Relaxed structures from a DFT study of Sn on Co's site at the prismatic ⟨a⟩ edge dislocation in Co (P63/mmc)

They can include metastable forms and reference structures, such as a clean host or a free molecule. Learned potentials proposed many of the starting structures, and made any amorphous part.

The defect in the dipole's cell (Co647Sn, net moment 1069.6 μB), relaxed in RPBE with the first 422 atoms held:
648
Lattice="34.2018 0 0 1.196 26.1624 0 0 0 8.156" pbc="T T T"
Co 28.325 1.156 0.001
Co 30.947 1.248 0.001
Co 17.907 1.325 0.001
Co 15.282 1.448 0.001
Co 33.582 1.363 0.001
Co 2.027 1.491 0.001
Co 4.681 1.609 0.001
Co 12.645 1.569 0.001
Co 7.336 1.68 0.001
Co 10.004 1.654 0.001
Co 21.863 3.33 0.001
Co 24.433 3.286 0.001
Co 27.003 3.29 0.001
Co 29.584 3.343 0.001
Co 19.279 3.416 0.001
Co 32.184 3.433 0.001
Co 0.604 3.548 0.001
Co 16.681 3.523 0.001
Co 14.055 3.643 0.001
Co 3.256 3.677 0.001
Co 5.948 3.788 0.001
Co 8.689 3.794 0.001
Co 11.393 3.764 0.001
Co 20.625 5.539 0.001
Co 23.17 5.476 0.001
Co 25.712 5.454 0
Co 28.258 5.478 0
Co 30.814 5.542 0
Co 18.069 5.632 0.001
Co 33.387 5.639 0
Co 15.489 5.74 0.001
Co 1.791 5.756 0
Co 4.462 5.893 0
Co 12.86 5.859 0.001
Co 7.307 5.96 0.001
Co 10.089 5.976 0.001
Co 24.451 7.643 0
Co 26.961 7.641 0
Co 21.945 7.691 0.001
Co 29.471 7.686 0
Co 19.448 7.778 0.001
Co 31.973 7.774 0
Co 16.964 7.889 0.001
Co 34.456 7.896 0.001
Co 14.511 8.026 0.001
Co 2.693 8.055 0.001
Co 12.108 8.194 0.001
Co 5.075 8.252 0.001
Co 7.418 8.374 0.002
Co 9.756 8.363 0.001
Co 30.647 9.928 0
Co 33.101 10.05 0.001
Co 18.301 10.056 0.001
Co 1.332 10.203 0.001
Co 15.864 10.191 0.001
Co 13.442 10.341 0.001
Co 3.75 10.373 0.001
Co 6.172 10.517 0.001
Co 11.025 10.488 0.001
Co 8.597 10.565 0.001
Co 34.24 12.359 0.001
Co 2.466 12.515 0.001
Co 14.72 12.501 0.001
Co 4.905 12.645 0.001
Co 12.286 12.629 0.001
Co 7.365 12.718 0.001
Co 9.833 12.71 0.001
Co 1.202 14.665 0.001
Co 3.648 14.791 0.001
Co 13.531 14.785 0.001
Co 6.114 14.875 0.001
Co 8.594 14.902 0.001
Co 11.071 14.87 0.001
Co 2.369 16.935 0.001
Co 4.845 17.024 0.001
Co 12.322 17.026 0.001
Co 7.337 17.072 0.001
Co 9.833 17.072 0.001
Co 1.031 19.062 0.001
Co 3.535 19.158 0.001
Co 6.054 19.223 0.001
Co 8.577 19.248 0.001
Co 11.097 19.229 0.001
Co 13.61 19.169 0.001
Co 2.163 21.256 0.001
Co 4.732 21.344 0.001
Co 14.95 21.284 0.001
Co 7.291 21.399 0.001
Co 9.845 21.406 0.001
Co 12.396 21.365 0.001
Co 34.966 23.315 0.001
Co 3.377 23.429 0.001
Co 5.975 23.517 0.001
Co 11.141 23.542 0.001
Co 13.726 23.47 0.001
Co 8.561 23.56 0.001
Co 17.711 25.425 0.001
Co 33.546 25.354 0.001
Co 1.986 25.481 0.001
Co 15.089 25.548 0.001
Co 4.62 25.599 0.001
Co 12.473 25.646 0.001
Co 7.243 25.683 0.001
Co 9.857 25.705 0.001
Co 29.657 0.562 2.04
Co 16.566 0.744 2.04
Co 32.291 0.679 2.04
Co 0.731 0.806 2.04
Co 3.376 0.924 2.04
Co 13.939 0.867 2.04
Co 6.025 1.021 2.04
Co 8.662 1.047 2.04
Co 11.309 0.97 2.04
Co 23.138 2.623 2.04
Co 25.718 2.604 2.04
Co 28.304 2.644 2.04
Co 20.552 2.698 2.04
Co 30.901 2.732 2.04
Co 17.96 2.802 2.04
Co 33.513 2.845 2.04
Co 15.352 2.922 2.04
Co 1.942 2.969 2.04
Co 12.724 3.042 2.04
Co 4.597 3.087 2.04
Co 10.064 3.137 2.04
Co 7.308 3.195 2.04
Co 21.884 4.802 2.04
Co 24.435 4.759 2.039
Co 26.988 4.764 2.04
Co 29.547 4.817 2.04
Co 19.329 4.884 2.04
Co 32.116 4.905 2.04
Co 0.498 5.011 2.04
Co 16.766 4.986 2.04
Co 3.113 5.12 2.04
Co 14.178 5.092 2.04
Co 5.794 5.2 2.04
Co 8.76 5.176 2.04
Co 11.54 5.184 2.04
Co 23.183 6.936 2.039
Co 25.704 6.915 2.039
Co 28.227 6.94 2.039
Co 20.671 6.998 2.04
Co 30.746 7.003 2.039
Co 18.172 7.089 2.04
Co 33.251 7.098 2.04
Co 1.523 7.213 2.04
Co 15.695 7.195 2.04
Co 3.937 7.349 2.04
Co 13.263 7.314 2.04
Co 10.896 7.438 2.04
Co 6.281 7.463 2.041
Co 8.582 7.479 2.041
Co 29.437 9.137 2.039
Co 19.489 9.227 2.04
Co 31.914 9.225 2.04
Co 17.037 9.339 2.04
Co 34.367 9.346 2.04
Co 2.593 9.495 2.04
Co 14.605 9.47 2.04
Co 12.192 9.616 2.04
Co 5.001 9.655 2.04
Co 9.791 9.741 2.04
Co 7.399 9.761 2.041
Co 33.081 11.494 2.04
Co 1.31 11.644 2.04
Co 15.879 11.634 2.04
Co 3.734 11.798 2.04
Co 13.454 11.774 2.04
Co 6.161 11.919 2.04
Co 11.028 11.897 2.04
Co 8.596 11.958 2.04
Co 34.246 13.8 2.04
Co 14.705 13.942 2.04
Co 2.472 13.952 2.04
Co 4.911 14.076 2.04
Co 7.362 14.142 2.04
Co 9.819 14.136 2.04
Co 12.267 14.062 2.04
Co 1.183 16.109 2.04
Co 3.635 16.233 2.04
Co 13.528 16.227 2.04
Co 6.105 16.314 2.04
Co 8.584 16.34 2.04
Co 11.061 16.309 2.04
Co 2.308 18.386 2.04
Co 4.811 18.475 2.04
Co 7.321 18.523 2.04
Co 9.83 18.522 2.04
Co 12.336 18.475 2.04
Co 35.093 20.521 2.04
Co 3.465 20.619 2.04
Co 13.654 20.628 2.04
Co 6.022 20.685 2.04
Co 8.568 20.71 2.04
Co 11.11 20.689 2.04
Co 33.674 22.612 2.04
Co 2.094 22.727 2.04
Co 4.695 22.818 2.04
Co 12.416 22.836 2.04
Co 14.999 22.752 2.04
Co 7.276 22.873 2.04
Co 9.846 22.879 2.04
Co 32.25 24.669 2.04
Co 16.37 24.843 2.04
Co 34.897 24.797 2.04
Co 3.33 24.912 2.04
Co 5.953 25.005 2.04
Co 8.555 25.049 2.04
Co 11.148 25.03 2.04
Co 13.756 24.95 2.04
Co 28.325 1.156 4.079
Co 30.947 1.248 4.079
Co 17.907 1.325 4.079
Co 15.282 1.448 4.079
Co 33.582 1.363 4.079
Co 2.027 1.491 4.079
Co 4.681 1.609 4.079
Co 12.645 1.569 4.079
Co 7.336 1.68 4.079
Co 10.004 1.654 4.079
Co 21.863 3.33 4.079
Co 24.433 3.286 4.079
Co 27.003 3.29 4.079
Co 29.584 3.343 4.079
Co 19.279 3.416 4.079
Co 32.184 3.433 4.079
Co 0.604 3.548 4.078
Co 16.681 3.523 4.079
Co 14.055 3.643 4.079
Co 3.256 3.677 4.079
Co 5.948 3.788 4.079
Co 8.689 3.794 4.079
Co 11.393 3.764 4.079
Co 20.625 5.539 4.079
Co 23.17 5.476 4.079
Co 25.712 5.454 4.078
Co 28.258 5.478 4.078
Co 30.814 5.542 4.078
Co 18.069 5.632 4.079
Co 33.387 5.639 4.078
Co 15.489 5.74 4.079
Co 1.791 5.756 4.078
Co 4.462 5.893 4.078
Co 12.86 5.859 4.079
Co 7.307 5.96 4.079
Co 10.089 5.976 4.079
Co 24.451 7.643 4.078
Co 26.961 7.641 4.078
Co 21.945 7.691 4.079
Co 29.471 7.686 4.078
Co 19.448 7.778 4.079
Co 31.973 7.774 4.078
Co 16.964 7.889 4.079
Co 34.456 7.897 4.079
Co 14.511 8.026 4.079
Co 2.693 8.055 4.079
Co 12.108 8.194 4.079
Co 5.075 8.252 4.079
Co 7.418 8.374 4.08
Co 9.756 8.363 4.079
Co 30.647 9.928 4.078
Co 33.101 10.05 4.079
Co 18.301 10.056 4.079
Co 1.332 10.203 4.079
Co 15.864 10.191 4.079
Co 13.442 10.341 4.079
Co 3.75 10.373 4.079
Co 6.172 10.517 4.079
Co 11.025 10.488 4.079
Co 8.597 10.565 4.079
Co 34.24 12.359 4.079
Co 2.466 12.515 4.079
Co 14.72 12.501 4.079
Co 4.905 12.645 4.079
Co 12.286 12.629 4.079
Co 7.365 12.718 4.079
Co 9.833 12.71 4.079
Co 1.202 14.665 4.079
Co 3.648 14.791 4.079
Co 13.531 14.785 4.079
Co 6.114 14.875 4.079
Co 8.594 14.902 4.079
Co 11.071 14.87 4.079
Co 2.369 16.935 4.079
Co 4.845 17.024 4.079
Co 12.322 17.026 4.079
Co 7.337 17.072 4.079
Co 9.833 17.072 4.079
Co 1.031 19.062 4.079
Co 3.535 19.158 4.079
Co 6.054 19.223 4.079
Co 8.577 19.248 4.079
Co 11.097 19.229 4.079
Co 13.61 19.169 4.079
Co 2.163 21.256 4.079
Co 4.732 21.344 4.079
Co 14.95 21.284 4.079
Co 7.291 21.399 4.079
Co 9.845 21.406 4.079
Co 12.396 21.365 4.079
Co 34.966 23.315 4.079
Co 3.377 23.429 4.079
Co 5.975 23.517 4.079
Co 11.141 23.542 4.079
Co 13.726 23.47 4.079
Co 8.561 23.56 4.079
Co 17.711 25.425 4.079
Co 33.546 25.354 4.079
Co 1.986 25.481 4.079
Co 15.089 25.548 4.079
Co 4.62 25.599 4.079
Co 12.473 25.646 4.079
Co 7.243 25.683 4.079
Co 9.857 25.705 4.079
Co 29.657 0.562 6.118
Co 16.566 0.744 6.118
Co 32.291 0.679 6.118
Co 0.731 0.806 6.118
Co 3.376 0.924 6.118
Co 13.939 0.867 6.118
Co 6.025 1.021 6.118
Co 8.662 1.047 6.118
Co 11.309 0.97 6.118
Co 23.138 2.623 6.118
Co 25.718 2.604 6.118
Co 28.304 2.644 6.118
Co 20.552 2.698 6.118
Co 30.901 2.732 6.118
Co 17.96 2.802 6.118
Co 33.513 2.845 6.118
Co 15.352 2.922 6.118
Co 1.942 2.969 6.118
Co 12.724 3.042 6.118
Co 4.597 3.087 6.118
Co 10.064 3.137 6.118
Co 7.308 3.195 6.118
Co 21.884 4.802 6.118
Co 24.435 4.759 6.117
Co 26.988 4.764 6.118
Co 29.547 4.817 6.118
Co 19.329 4.884 6.118
Co 32.116 4.905 6.118
Co 0.498 5.011 6.118
Co 16.766 4.986 6.118
Co 3.113 5.12 6.118
Co 14.178 5.092 6.118
Co 5.794 5.2 6.118
Co 8.76 5.176 6.118
Co 11.54 5.184 6.118
Co 23.183 6.936 6.117
Co 25.704 6.915 6.117
Co 28.227 6.94 6.117
Co 20.671 6.998 6.118
Co 30.746 7.003 6.117
Co 18.172 7.089 6.118
Co 33.251 7.098 6.118
Co 1.523 7.213 6.118
Co 15.695 7.195 6.118
Co 3.937 7.349 6.118
Co 13.263 7.314 6.118
Co 10.896 7.438 6.118
Co 6.281 7.463 6.119
Co 8.582 7.479 6.119
Co 29.437 9.137 6.117
Co 19.489 9.227 6.118
Co 31.914 9.225 6.118
Co 17.037 9.339 6.118
Co 34.367 9.346 6.118
Co 2.593 9.495 6.118
Co 14.605 9.47 6.118
Co 12.192 9.616 6.118
Co 5.001 9.655 6.118
Co 9.791 9.741 6.118
Co 7.399 9.761 6.119
Co 33.081 11.494 6.118
Co 1.31 11.644 6.118
Co 15.879 11.634 6.118
Co 3.734 11.798 6.118
Co 13.454 11.774 6.118
Co 6.161 11.919 6.118
Co 11.028 11.897 6.118
Co 8.596 11.958 6.118
Co 34.246 13.8 6.118
Co 14.705 13.942 6.118
Co 2.472 13.952 6.118
Co 4.911 14.076 6.118
Co 7.362 14.142 6.118
Co 9.819 14.136 6.118
Co 12.267 14.062 6.118
Co 1.183 16.109 6.118
Co 3.635 16.233 6.118
Co 13.528 16.227 6.118
Co 6.105 16.314 6.118
Co 8.584 16.34 6.118
Co 11.061 16.309 6.118
Co 2.308 18.386 6.118
Co 4.811 18.475 6.118
Co 7.321 18.523 6.118
Co 9.83 18.522 6.118
Co 12.336 18.475 6.118
Co 35.093 20.521 6.118
Co 3.465 20.619 6.118
Co 13.654 20.628 6.118
Co 6.022 20.685 6.118
Co 8.568 20.71 6.118
Co 11.11 20.689 6.118
Co 33.674 22.612 6.118
Co 2.094 22.727 6.118
Co 4.695 22.818 6.118
Co 12.416 22.836 6.118
Co 14.999 22.752 6.118
Co 7.276 22.873 6.118
Co 9.846 22.879 6.118
Co 32.25 24.669 6.118
Co 16.37 24.843 6.118
Co 34.897 24.797 6.118
Co 3.33 24.912 6.118
Co 5.953 25.005 6.118
Co 8.555 25.049 6.118
Co 11.148 25.03 6.118
Co 13.756 24.95 6.118
Co 23.129 1.137 0
Co 25.724 1.116 0
Co 20.521 1.219 0.001
Co 25.699 9.818 0
Co 28.178 9.844 0
Co 20.753 9.934 0.001
Co 23.221 9.85 0.001
Co 26.922 12.011 0.002
Co 22.013 12.093 0.002
Co 29.373 12.081 0
Co 19.578 12.221 0.001
Co 31.811 12.204 0
Co 17.148 12.361 0.001
Co 23.253 14.24 0.002
Co 25.69 14.185 0.001
Co 20.83 14.389 -0.001
Co 30.551 14.356 0
Co 18.404 14.531 0.001
Co 32.974 14.513 0.001
Co 15.973 14.666 0.001
Co 26.882 16.399 0.014
Co 22.096 16.543 0.011
Co 19.676 16.695 0
Co 31.694 16.659 0.001
Co 17.244 16.826 0.001
Co 34.12 16.812 0.001
Co 14.792 16.94 0.001
Co 20.994 18.851 0.003
Co 32.773 18.948 -0.001
Co 18.569 18.973 0.001
Co 16.102 19.08 0
Co 22.709 21.029 0
Co 25.567 21.012 0.018
Co 28.476 20.98 0.005
Co 31.164 21.042 0.002
Co 17.507 21.184 0
Co 33.781 21.151 0.001
Co 24.217 23.029 0.004
Co 29.685 23.08 0.002
Co 18.916 23.25 -0.001
Co 32.335 23.192 0.001
Co 16.315 23.368 0
Co 25.616 25.124 0.002
Co 22.965 25.199 0.002
Co 28.264 25.152 -0.001
Co 30.906 25.24 0.001
Co 21.803 0.531 2.04
Co 24.422 0.47 2.04
Co 27.041 0.489 2.04
Co 19.179 0.634 2.04
Co 21.959 9.137 2.04
Co 24.448 9.089 2.039
Co 26.946 9.088 2.039
Co 23.211 11.29 2.04
Co 25.69 11.256 2.039
Co 28.172 11.281 2.039
Co 20.748 11.374 2.04
Co 30.637 11.365 2.039
Co 18.308 11.498 2.04
Co 24.453 13.432 2.039
Co 26.921 13.438 2.039
Co 21.995 13.53 2.04
Co 29.382 13.507 2.04
Co 31.822 13.637 2.04
Co 19.559 13.659 2.04
Co 17.132 13.802 2.04
Co 23.238 15.632 2.04
Co 25.709 15.568 2.039
Co 28.133 15.628 2.039
Co 20.824 15.816 2.04
Co 30.551 15.771 2.04
Co 18.407 15.972 2.04
Co 32.96 15.951 2.04
Co 15.976 16.11 2.04
Co 27.004 17.8 2.039
Sn 24.554 17.942 2.04
Co 29.286 17.887 2.04
Co 22.064 17.963 2.04
Co 19.726 18.141 2.04
Co 31.631 18.097 2.04
Co 17.293 18.276 2.04
Co 34.044 18.262 2.04
Co 14.826 18.39 2.04
Co 26.971 20.217 2.04
Co 21.402 20.326 2.04
Co 29.795 20.259 2.041
Co 18.777 20.431 2.04
Co 32.486 20.405 2.04
Co 16.205 20.536 2.04
Co 24.097 20.471 2.04
Co 25.622 22.432 2.04
Co 28.33 22.388 2.04
Co 20.201 22.536 2.04
Co 22.82 22.496 2.04
Co 31.018 22.479 2.04
Co 17.59 22.647 2.04
Co 24.271 24.538 2.04
Co 26.959 24.515 2.04
Co 21.602 24.64 2.04
Co 29.603 24.557 2.04
Co 18.986 24.726 2.04
Co 23.129 1.137 4.08
Co 25.724 1.116 4.08
Co 20.521 1.219 4.08
Co 25.699 9.818 4.078
Co 28.178 9.844 4.078
Co 20.753 9.934 4.079
Co 23.221 9.85 4.078
Co 24.464 12.014 4.081
Co 26.922 12.011 4.077
Co 22.013 12.093 4.077
Co 29.373 12.081 4.078
Co 19.578 12.221 4.079
Co 31.811 12.204 4.079
Co 17.148 12.361 4.079
Co 23.253 14.24 4.077
Co 25.69 14.185 4.078
Co 28.122 14.237 4.08
Co 20.83 14.389 4.08
Co 30.551 14.356 4.079
Co 18.404 14.531 4.079
Co 32.974 14.513 4.079
Co 15.973 14.666 4.079
Co 26.882 16.399 4.065
Co 22.096 16.543 4.068
Co 29.284 16.498 4.081
Co 19.676 16.695 4.08
Co 31.694 16.659 4.079
Co 17.244 16.827 4.079
Co 34.12 16.812 4.079
Co 14.792 16.94 4.079
Co 28.039 18.706 4.081
Co 30.374 18.807 4.082
Co 20.994 18.851 4.077
Co 32.773 18.948 4.081
Co 18.569 18.973 4.08
Co 16.102 19.08 4.08
Co 22.709 21.03 4.08
Co 25.567 21.013 4.063
Co 28.475 20.98 4.076
Co 31.164 21.042 4.078
Co 20.09 21.079 4.081
Co 17.507 21.184 4.08
Co 33.781 21.151 4.079
Co 24.217 23.029 4.076
Co 26.985 22.997 4.081
Co 29.685 23.079 4.079
Co 18.916 23.25 4.08
Co 21.526 23.151 4.084
Co 32.335 23.192 4.079
Co 16.315 23.368 4.08
Co 25.616 25.124 4.079
Co 22.965 25.199 4.078
Co 28.264 25.153 4.08
Co 30.906 25.24 4.079
Co 20.325 25.313 4.082
Co 24.491 16.37 4.153
Co 25.741 18.715 4.249
Co 23.353 18.798 4.2
Co 21.805 0.521 6.118
Co 24.421 0.463 6.118
Co 27.037 0.485 6.118
Co 19.186 0.625 6.118
Co 21.959 9.137 6.118
Co 24.448 9.09 6.117
Co 26.945 9.088 6.117
Co 23.21 11.288 6.117
Co 25.691 11.255 6.117
Co 28.171 11.282 6.117
Co 20.749 11.374 6.118
Co 30.636 11.366 6.117
Co 18.308 11.498 6.118
Co 24.452 13.442 6.117
Co 26.922 13.433 6.117
Co 21.991 13.522 6.118
Co 29.381 13.509 6.118
Co 31.821 13.64 6.118
Co 19.558 13.658 6.118
Co 17.132 13.803 6.118
Co 23.242 15.648 6.117
Co 25.7 15.585 6.117
Co 28.119 15.633 6.117
Co 20.829 15.813 6.118
Co 30.541 15.778 6.118
Co 18.41 15.973 6.118
Co 32.956 15.952 6.118
Co 15.977 16.111 6.118
Co 24.509 17.772 6.117
Co 26.908 17.76 6.117
Co 22.13 17.922 6.118
Co 29.238 17.898 6.118
Co 19.749 18.138 6.118
Co 31.61 18.096 6.118
Co 17.305 18.276 6.118
Co 34.036 18.261 6.118
Co 14.829 18.389 6.118
Co 24.25 20.221 6.118
Co 26.984 20.2 6.119
Co 21.442 20.282 6.118
Co 29.805 20.263 6.118
Co 18.791 20.426 6.118
Co 32.485 20.403 6.118
Co 16.208 20.535 6.118
Co 22.88 22.417 6.118
Co 25.606 22.385 6.118
Co 28.334 22.379 6.118
Co 20.222 22.516 6.118
Co 31.02 22.481 6.118
Co 17.595 22.644 6.118
Co 24.274 24.515 6.118
Co 26.949 24.498 6.118
Co 21.626 24.608 6.118
Co 29.602 24.556 6.118
Co 18.993 24.719 6.118
Co 25.74 18.715 7.985
Co 23.352 18.798 8.035
Co 24.49 16.37 8.082
Co 24.464 12.014 8.154
Co 28.122 14.237 8.154
Co 29.284 16.498 8.154
Co 28.038 18.706 8.154
Co 30.374 18.807 8.154
Co 20.09 21.079 8.155
Co 26.985 22.997 8.155
Co 21.526 23.151 8.152
Co 20.325 25.313 8.154
